Relaxed surfaces of SrCa3GeSi (P21/m)

Miller indices refer to the conventional cell with roughly a = 7.9 Å, b = 4.9 Å, c = 9.1 Å, beta = 90.3°. A slab's termination, or an adsorbate's site, needn't be the most stable one. Unless it was free, the lattice is the bulk crystal's, which may come from another functional.

A (10-1) slab (12 Ca, 4 Ge, 4 Si and 4 Sr atoms), relaxed in r2SCAN:
24
Lattice="4.8782 0 0 0 12.0326 0 0 0 25.4322" pbc="T T F"
Sr 3.659 1.737 7.441
Si 1.22 3.886 8.141
Ca 3.659 9.974 8.208
Ca 1.22 6.801 8.318
Ge 1.22 11.499 8.686
Ca 3.659 4.596 9.476
Ca 1.22 1.983 10.323
Ge 3.659 7.562 10.254
Ca 1.22 9.327 10.779
Ca 3.659 11.805 11.525
Sr 1.22 5.365 11.93
Si 3.659 2.818 12.081
Si 1.22 10.866 13.351
Sr 3.659 8.319 13.502
Ca 1.22 1.879 13.907
Ca 3.659 4.357 14.653
Ca 3.659 11.701 15.109
Ge 1.22 6.123 15.178
Ca 1.22 9.088 15.956
Ge 3.659 2.185 16.746
Ca 3.659 6.883 17.115
Ca 1.22 3.711 17.225
Si 3.659 9.798 17.291
Sr 1.22 11.947 17.991

A (10-1) slab with O added as an adsorbate (24 Ca, 8 Ge, 1 O, 8 Si and 8 Sr atoms), relaxed in r2SCAN with the first 30 atoms held:
49
Lattice="9.7564 0 0 0 12.0326 0 0 0 25.4322" pbc="T T F"
Sr 3.659 1.737 6.191
Sr 8.537 1.737 6.191
Si 1.22 3.886 6.891
Si 6.098 3.886 6.891
Ca 3.659 9.974 6.958
Ca 8.537 9.974 6.958
Ca 1.22 6.801 7.068
Ca 6.098 6.801 7.068
Ge 1.22 11.499 7.436
Ge 6.098 11.499 7.436
Ca 3.659 4.596 8.226
Ca 8.537 4.596 8.226
Ge 3.659 7.562 9.004
Ge 8.537 7.562 9.004
Ca 1.22 1.983 9.073
Ca 6.098 1.983 9.073
Ca 1.22 9.327 9.529
Ca 6.098 9.327 9.529
Ca 3.659 11.805 10.275
Ca 8.537 11.805 10.275
Sr 1.22 5.365 10.68
Sr 6.098 5.365 10.68
Si 3.659 2.818 10.831
Si 8.537 2.818 10.831
Si 1.22 10.866 12.101
Si 6.098 10.866 12.101
Sr 3.659 8.319 12.252
Sr 8.537 8.319 12.252
Ca 1.22 1.879 12.657
Ca 6.098 1.879 12.657
Ca 3.66 4.348 13.378
Ca 8.535 4.383 13.377
Ca 8.543 11.688 13.827
Ge 6.101 6.146 13.912
Ge 1.215 6.157 13.924
Ca 3.545 11.695 14.054
Ca 6.105 9.125 14.65
Ca 1.262 9.187 14.809
Ge 8.521 2.215 15.455
Ge 3.661 2.275 15.55
Ca 3.647 6.781 15.789
O 2.436 10.765 15.829
Ca 1.198 3.767 15.949
Ca 8.533 6.915 15.851
Ca 6.116 3.764 15.973
Si 3.804 9.738 16.135
Si 8.495 9.808 16.081
Sr 6.211 12.02 16.74
Sr 0.919 0.108 16.864

A (10-1) slab with O added as an adsorbate (24 Ca, 8 Ge, 1 O, 8 Si and 8 Sr atoms, net moment 2 μB), relaxed in r2SCAN with the first 30 atoms held:
49
Lattice="9.7564 0 0 0 12.0326 0 0 0 25.4322" pbc="T T F"
Sr 3.659 1.737 6.191
Sr 8.537 1.737 6.191
Si 1.22 3.886 6.891
Si 6.098 3.886 6.891
Ca 3.659 9.974 6.958
Ca 8.537 9.974 6.958
Ca 1.22 6.801 7.068
Ca 6.098 6.801 7.068
Ge 1.22 11.499 7.436
Ge 6.098 11.499 7.436
Ca 3.659 4.596 8.226
Ca 8.537 4.596 8.226
Ge 3.659 7.562 9.004
Ge 8.537 7.562 9.004
Ca 1.22 1.983 9.073
Ca 6.098 1.983 9.073
Ca 1.22 9.327 9.529
Ca 6.098 9.327 9.529
Ca 3.659 11.805 10.275
Ca 8.537 11.805 10.275
Sr 1.22 5.365 10.68
Sr 6.098 5.365 10.68
Si 3.659 2.818 10.831
Si 8.537 2.818 10.831
Si 1.22 10.866 12.101
Si 6.098 10.866 12.101
Sr 3.659 8.319 12.252
Sr 8.537 8.319 12.252
Ca 1.22 1.879 12.657
Ca 6.098 1.879 12.657
Ca 3.604 4.457 13.421
Ca 8.592 4.45 13.411
Ge 1.229 6.319 13.633
Ge 6.096 6.058 13.84
Ca 3.703 11.69 13.799
Ca 8.493 11.692 13.808
Ca 1.214 9.196 14.536
Ca 6.097 8.769 15.027
Ge 3.65 2.167 15.433
Ge 8.536 2.187 15.431
Ca 6.113 3.828 15.9
Si 8.581 9.819 16.079
Si 3.612 9.853 16.096
Ca 1.195 3.87 16.248
Ca 2.958 6.81 16.298
Ca 9.185 6.798 16.262
Sr 1.176 0.06 16.606
Sr 6.135 0.023 16.654
O 1.197 5.862 17.044

A (10-1) slab with O added as an adsorbate (24 Ca, 8 Ge, 1 O, 8 Si and 8 Sr atoms), relaxed in r2SCAN with the first 30 atoms held:
49
Lattice="9.7564 0 0 0 12.0326 0 0 0 25.4322" pbc="T T F"
Sr 3.659 1.737 6.191
Sr 8.537 1.737 6.191
Si 1.22 3.886 6.891
Si 6.098 3.886 6.891
Ca 3.659 9.974 6.958
Ca 8.537 9.974 6.958
Ca 1.22 6.801 7.068
Ca 6.098 6.801 7.068
Ge 1.22 11.499 7.436
Ge 6.098 11.499 7.436
Ca 3.659 4.596 8.226
Ca 8.537 4.596 8.226
Ge 3.659 7.562 9.004
Ge 8.537 7.562 9.004
Ca 1.22 1.983 9.073
Ca 6.098 1.983 9.073
Ca 1.22 9.327 9.529
Ca 6.098 9.327 9.529
Ca 3.659 11.805 10.275
Ca 8.537 11.805 10.275
Sr 1.22 5.365 10.68
Sr 6.098 5.365 10.68
Si 3.659 2.818 10.831
Si 8.537 2.818 10.831
Si 1.22 10.866 12.101
Si 6.098 10.866 12.101
Sr 3.659 8.319 12.252
Sr 8.537 8.319 12.252
Ca 1.22 1.879 12.657
Ca 6.098 1.879 12.657
Ca 8.537 4.351 13.522
Ca 3.659 4.5 13.519
Ca 3.659 11.725 13.644
Ge 1.198 6.269 13.854
Ge 6.119 6.268 13.854
Ca 8.537 11.754 13.91
Ca 1.282 9.226 14.771
Ca 6.036 9.225 14.772
Ge 8.537 2.291 15.657
Ca 8.537 6.847 15.837
O 3.659 4.603 15.864
Ca 3.658 6.753 15.864
Ge 3.659 1.196 16.11
Ca 1.684 3.59 16.066
Ca 5.634 3.59 16.066
Si 8.537 9.758 16.072
Si 3.659 10.404 16.231
Sr 0.903 11.957 17.017
Sr 6.414 11.956 17.017

A (10-1) slab with O added as an adsorbate (24 Ca, 8 Ge, 1 O, 8 Si and 8 Sr atoms), relaxed in r2SCAN with the first 30 atoms held:
49
Lattice="9.7564 0 0 0 12.0326 0 0 0 25.4322" pbc="T T F"
Sr 3.659 1.737 6.191
Sr 8.537 1.737 6.191
Si 1.22 3.886 6.891
Si 6.098 3.886 6.891
Ca 3.659 9.974 6.958
Ca 8.537 9.974 6.958
Ca 1.22 6.801 7.068
Ca 6.098 6.801 7.068
Ge 1.22 11.499 7.436
Ge 6.098 11.499 7.436
Ca 3.659 4.596 8.226
Ca 8.537 4.596 8.226
Ge 3.659 7.562 9.004
Ge 8.537 7.562 9.004
Ca 1.22 1.983 9.073
Ca 6.098 1.983 9.073
Ca 1.22 9.327 9.529
Ca 6.098 9.327 9.529
Ca 3.659 11.805 10.275
Ca 8.537 11.805 10.275
Sr 1.22 5.365 10.68
Sr 6.098 5.365 10.68
Si 3.659 2.818 10.831
Si 8.537 2.818 10.831
Si 1.22 10.866 12.101
Si 6.098 10.866 12.101
Sr 3.659 8.319 12.252
Sr 8.537 8.319 12.252
Ca 1.22 1.879 12.657
Ca 6.098 1.879 12.657
Ca 3.731 4.329 13.364
Ca 8.466 4.326 13.363
Ge 1.216 6.14 13.729
Ge 6.1 6.082 13.911
Ca 3.678 11.692 13.859
Ca 8.501 11.692 13.86
Ca 1.213 9.168 14.65
Ca 6.093 8.951 14.806
Ge 3.639 2.208 15.47
Ge 8.556 2.209 15.475
O 1.217 6.121 15.77
Ca 3.369 6.844 15.931
Ca 8.813 6.833 15.924
Ca 6.098 3.745 15.966
Ca 1.22 3.838 15.965
Si 3.631 9.787 16.034
Si 8.552 9.783 16.036
Sr 6.091 11.931 16.719
Sr 1.21 12.011 16.711

A (10-1) slab with O added as an adsorbate (24 Ca, 8 Ge, 1 O, 8 Si and 8 Sr atoms), relaxed in r2SCAN with the first 30 atoms held:
49
Lattice="9.7564 0 0 0 12.0326 0 0 0 25.4322" pbc="T T F"
Sr 3.659 1.737 6.191
Sr 8.537 1.737 6.191
Si 1.22 3.886 6.891
Si 6.098 3.886 6.891
Ca 3.659 9.974 6.958
Ca 8.537 9.974 6.958
Ca 1.22 6.801 7.068
Ca 6.098 6.801 7.068
Ge 1.22 11.499 7.436
Ge 6.098 11.499 7.436
Ca 3.659 4.596 8.226
Ca 8.537 4.596 8.226
Ge 3.659 7.562 9.004
Ge 8.537 7.562 9.004
Ca 1.22 1.983 9.073
Ca 6.098 1.983 9.073
Ca 1.22 9.327 9.529
Ca 6.098 9.327 9.529
Ca 3.659 11.805 10.275
Ca 8.537 11.805 10.275
Sr 1.22 5.365 10.68
Sr 6.098 5.365 10.68
Si 3.659 2.818 10.831
Si 8.537 2.818 10.831
Si 1.22 10.866 12.101
Si 6.098 10.866 12.101
Sr 3.659 8.319 12.252
Sr 8.537 8.319 12.252
Ca 1.22 1.879 12.657
Ca 6.098 1.879 12.657
Ca 3.658 4.367 13.399
Ca 8.537 4.356 13.385
Ca 3.657 11.702 13.81
Ge 1.236 6.141 13.914
Ge 6.083 6.144 13.914
Ca 8.533 11.54 13.927
O 8.537 9.093 14.552
Ca 1.141 9.142 14.716
Ca 6.173 9.14 14.716
Ge 3.657 2.22 15.5
Ge 8.535 2.155 15.459
Ca 8.535 7.018 15.667
Ca 3.658 6.922 15.828
Ca 1.187 3.758 15.957
Ca 6.127 3.759 15.958
Si 3.658 9.822 15.991
Si 8.534 9.865 16.296
Sr 1.358 0.032 16.714
Sr 5.959 0.033 16.713

A (10-1) slab with S added as an adsorbate (24 Ca, 8 Ge, 1 S, 8 Si and 8 Sr atoms), relaxed in r2SCAN with the first 30 atoms held:
49
Lattice="9.7564 0 0 0 12.0326 0 0 0 25.4322" pbc="T T F"
Sr 3.659 1.737 6.191
Sr 8.537 1.737 6.191
Si 1.22 3.886 6.891
Si 6.098 3.886 6.891
Ca 3.659 9.974 6.958
Ca 8.537 9.974 6.958
Ca 1.22 6.801 7.068
Ca 6.098 6.801 7.068
Ge 1.22 11.499 7.436
Ge 6.098 11.499 7.436
Ca 3.659 4.596 8.226
Ca 8.537 4.596 8.226
Ge 3.659 7.562 9.004
Ge 8.537 7.562 9.004
Ca 1.22 1.983 9.073
Ca 6.098 1.983 9.073
Ca 1.22 9.327 9.529
Ca 6.098 9.327 9.529
Ca 3.659 11.805 10.275
Ca 8.537 11.805 10.275
Sr 1.22 5.365 10.68
Sr 6.098 5.365 10.68
Si 3.659 2.818 10.831
Si 8.537 2.818 10.831
Si 1.22 10.866 12.101
Si 6.098 10.866 12.101
Sr 3.659 8.319 12.252
Sr 8.537 8.319 12.252
Ca 1.22 1.879 12.657
Ca 6.098 1.879 12.657
Ca 8.536 4.372 13.385
Ca 3.66 4.342 13.579
Ca 3.659 11.733 13.816
Ca 8.537 11.69 13.84
Ge 1.202 6.153 13.894
Ge 6.114 6.151 13.895
Ca 1.239 9.12 14.697
Ca 6.078 9.121 14.693
Ge 8.537 2.145 15.455
Ge 3.658 1.979 15.814
Ca 8.535 6.906 15.835
Ca 3.661 6.914 15.928
Ca 1.116 3.756 16.016
Ca 6.202 3.757 16.017
Si 8.537 9.794 16.037
Si 3.659 9.911 16.042
S 3.657 4.295 16.678
Sr 1.133 11.914 16.817
Sr 6.186 11.914 16.818

A (10-1) slab with S added as an adsorbate (24 Ca, 8 Ge, 1 S, 8 Si and 8 Sr atoms, net moment 2 μB), relaxed in r2SCAN with the first 30 atoms held:
49
Lattice="9.7564 0 0 0 12.0326 0 0 0 25.4322" pbc="T T F"
Sr 3.659 1.737 6.191
Sr 8.537 1.737 6.191
Si 1.22 3.886 6.891
Si 6.098 3.886 6.891
Ca 3.659 9.974 6.958
Ca 8.537 9.974 6.958
Ca 1.22 6.801 7.068
Ca 6.098 6.801 7.068
Ge 1.22 11.499 7.436
Ge 6.098 11.499 7.436
Ca 3.659 4.596 8.226
Ca 8.537 4.596 8.226
Ge 3.659 7.562 9.004
Ge 8.537 7.562 9.004
Ca 1.22 1.983 9.073
Ca 6.098 1.983 9.073
Ca 1.22 9.327 9.529
Ca 6.098 9.327 9.529
Ca 3.659 11.805 10.275
Ca 8.537 11.805 10.275
Sr 1.22 5.365 10.68
Sr 6.098 5.365 10.68
Si 3.659 2.818 10.831
Si 8.537 2.818 10.831
Si 1.22 10.866 12.101
Si 6.098 10.866 12.101
Sr 3.659 8.319 12.252
Sr 8.537 8.319 12.252
Ca 1.22 1.879 12.657
Ca 6.098 1.879 12.657
Ca 3.615 4.432 13.446
Ca 8.576 4.436 13.44
Ge 1.219 6.296 13.735
Ca 3.694 11.702 13.756
Ca 8.504 11.702 13.765
Ge 6.093 6.088 13.971
Ca 1.219 9.239 14.592
Ca 6.095 8.967 14.857
Ge 3.649 2.13 15.43
Ge 8.526 2.139 15.437
Ca 6.09 3.773 15.968
Si 3.64 9.956 16.077
Si 8.558 9.957 16.08
Ca 1.213 3.816 16.222
Ca 3.18 6.953 16.249
Ca 9.007 6.954 16.237
Sr 1.232 0.005 16.735
Sr 6.077 0.01 16.717
S 1.212 5.974 17.748

A (10-1) slab with S added as an adsorbate (24 Ca, 8 Ge, 1 S, 8 Si and 8 Sr atoms, net moment 2 μB), relaxed in r2SCAN with the first 30 atoms held:
49
Lattice="9.7564 0 0 0 12.0326 0 0 0 25.4322" pbc="T T F"
Sr 3.659 1.737 6.191
Sr 8.537 1.737 6.191
Si 1.22 3.886 6.891
Si 6.098 3.886 6.891
Ca 3.659 9.974 6.958
Ca 8.537 9.974 6.958
Ca 1.22 6.801 7.068
Ca 6.098 6.801 7.068
Ge 1.22 11.499 7.436
Ge 6.098 11.499 7.436
Ca 3.659 4.596 8.226
Ca 8.537 4.596 8.226
Ge 3.659 7.562 9.004
Ge 8.537 7.562 9.004
Ca 1.22 1.983 9.073
Ca 6.098 1.983 9.073
Ca 1.22 9.327 9.529
Ca 6.098 9.327 9.529
Ca 3.659 11.805 10.275
Ca 8.537 11.805 10.275
Sr 1.22 5.365 10.68
Sr 6.098 5.365 10.68
Si 3.659 2.818 10.831
Si 8.537 2.818 10.831
Si 1.22 10.866 12.101
Si 6.098 10.866 12.101
Sr 3.659 8.319 12.252
Sr 8.537 8.319 12.252
Ca 1.22 1.879 12.657
Ca 6.098 1.879 12.657
Ca 3.657 4.518 13.387
Ca 8.535 4.371 13.469
Ca 3.66 11.554 13.722
Ca 8.537 11.76 13.845
Ge 1.205 6.225 13.876
Ge 6.111 6.226 13.875
Ca 1.217 9.152 14.707
Ca 6.101 9.153 14.705
Ge 3.649 2.022 15.042
Ge 8.53 2.283 15.616
Ca 8.535 6.902 15.855
Si 8.536 9.843 16.026
Ca 5.882 3.85 16.073
Ca 1.421 3.853 16.071
Ca 3.662 6.997 16.052
Si 3.658 10.026 16.147
Sr 1.08 0.022 16.728
Sr 6.23 0.017 16.731
S 3.651 4.726 17.336

A (10-1) slab with S added as an adsorbate (24 Ca, 8 Ge, 1 S, 8 Si and 8 Sr atoms), relaxed in r2SCAN with the first 30 atoms held:
49
Lattice="9.7564 0 0 0 12.0326 0 0 0 25.4322" pbc="T T F"
Sr 3.659 1.737 6.191
Sr 8.537 1.737 6.191
Si 1.22 3.886 6.891
Si 6.098 3.886 6.891
Ca 3.659 9.974 6.958
Ca 8.537 9.974 6.958
Ca 1.22 6.801 7.068
Ca 6.098 6.801 7.068
Ge 1.22 11.499 7.436
Ge 6.098 11.499 7.436
Ca 3.659 4.596 8.226
Ca 8.537 4.596 8.226
Ge 3.659 7.562 9.004
Ge 8.537 7.562 9.004
Ca 1.22 1.983 9.073
Ca 6.098 1.983 9.073
Ca 1.22 9.327 9.529
Ca 6.098 9.327 9.529
Ca 3.659 11.805 10.275
Ca 8.537 11.805 10.275
Sr 1.22 5.365 10.68
Sr 6.098 5.365 10.68
Si 3.659 2.818 10.831
Si 8.537 2.818 10.831
Si 1.22 10.866 12.101
Si 6.098 10.866 12.101
Sr 3.659 8.319 12.252
Sr 8.537 8.319 12.252
Ca 1.22 1.879 12.657
Ca 6.098 1.879 12.657
Ca 3.661 4.59 13.241
Ca 8.539 4.366 13.471
Ca 3.659 11.524 13.732
Ge 1.226 6.176 13.965
Ge 6.096 6.179 13.964
Ca 8.536 11.758 13.959
Ge 3.664 2.166 14.804
Ca 1.177 9.155 14.758
Ca 6.142 9.155 14.762
Ge 8.539 2.283 15.619
Ca 8.54 6.892 15.918
Ca 3.659 7.009 15.886
Ca 1.394 3.665 15.982
Ca 5.929 3.669 15.982
Si 3.658 9.864 16.076
Si 8.539 9.859 16.141
Sr 1.361 0.024 16.82
Sr 5.944 0.035 16.818
S 3.669 2.309 17.244

A (10-1) slab with S added as an adsorbate (24 Ca, 8 Ge, 1 S, 8 Si and 8 Sr atoms), relaxed in r2SCAN with the first 30 atoms held:
49
Lattice="9.7564 0 0 0 12.0326 0 0 0 25.4322" pbc="T T F"
Sr 3.659 1.737 6.191
Sr 8.537 1.737 6.191
Si 1.22 3.886 6.891
Si 6.098 3.886 6.891
Ca 3.659 9.974 6.958
Ca 8.537 9.974 6.958
Ca 1.22 6.801 7.068
Ca 6.098 6.801 7.068
Ge 1.22 11.499 7.436
Ge 6.098 11.499 7.436
Ca 3.659 4.596 8.226
Ca 8.537 4.596 8.226
Ge 3.659 7.562 9.004
Ge 8.537 7.562 9.004
Ca 1.22 1.983 9.073
Ca 6.098 1.983 9.073
Ca 1.22 9.327 9.529
Ca 6.098 9.327 9.529
Ca 3.659 11.805 10.275
Ca 8.537 11.805 10.275
Sr 1.22 5.365 10.68
Sr 6.098 5.365 10.68
Si 3.659 2.818 10.831
Si 8.537 2.818 10.831
Si 1.22 10.866 12.101
Si 6.098 10.866 12.101
Sr 3.659 8.319 12.252
Sr 8.537 8.319 12.252
Ca 1.22 1.879 12.657
Ca 6.098 1.879 12.657
Ca 3.646 4.358 13.418
Ca 8.532 4.358 13.419
Ca 3.616 11.714 13.846
Ca 8.576 11.767 13.8
Ge 1.209 6.112 13.92
Ge 6.088 6.109 13.944
Ca 6.044 9.054 14.627
Ca 1.22 9.063 14.727
Ge 3.658 2.182 15.498
Ge 8.503 2.173 15.514
Ca 3.597 6.89 15.896
Ca 8.584 6.893 15.905
Si 8.424 9.854 15.904
Ca 1.201 3.643 15.997
Ca 6.087 3.746 15.98
Si 3.697 9.813 15.982
Sr 5.966 12.029 16.676
Sr 1.163 11.739 16.838
S 0.09 8.877 17.319

A (10-1) slab (24 Ca, 8 Ge, 8 Si and 8 Sr atoms), relaxed in r2SCAN with the first 30 atoms held:
48
Lattice="9.7564 0 0 0 12.0326 0 0 0 25.4322" pbc="T T F"
Sr 3.659 1.737 6.191
Sr 8.537 1.737 6.191
Si 1.22 3.886 6.891
Si 6.098 3.886 6.891
Ca 3.659 9.974 6.958
Ca 8.537 9.974 6.958
Ca 1.22 6.801 7.068
Ca 6.098 6.801 7.068
Ge 1.22 11.499 7.436
Ge 6.098 11.499 7.436
Ca 3.659 4.596 8.226
Ca 8.537 4.596 8.226
Ge 3.659 7.562 9.004
Ge 8.537 7.562 9.004
Ca 1.22 1.983 9.073
Ca 6.098 1.983 9.073
Ca 1.22 9.327 9.529
Ca 6.098 9.327 9.529
Ca 3.659 11.805 10.275
Ca 8.537 11.805 10.275
Sr 1.22 5.365 10.68
Sr 6.098 5.365 10.68
Si 3.659 2.818 10.831
Si 8.537 2.818 10.831
Si 1.22 10.866 12.101
Si 6.098 10.866 12.101
Sr 3.659 8.319 12.252
Sr 8.537 8.319 12.252
Ca 1.22 1.879 12.657
Ca 6.098 1.879 12.657
Ca 3.658 4.36 13.402
Ca 8.537 4.355 13.403
Ge 1.219 6.124 13.926
Ge 6.098 6.124 13.926
Ca 3.659 11.703 13.857
Ca 8.536 11.702 13.86
Ca 1.22 9.098 14.697
Ca 6.098 9.095 14.699
Ge 3.659 2.187 15.496
Ge 8.536 2.184 15.501
Ca 3.657 6.886 15.862
Ca 8.538 6.883 15.857
Ca 1.22 3.709 15.971
Ca 6.097 3.709 15.971
Si 3.659 9.801 16.039
Si 8.537 9.797 16.042
Sr 1.22 11.948 16.743
Sr 6.097 11.948 16.743
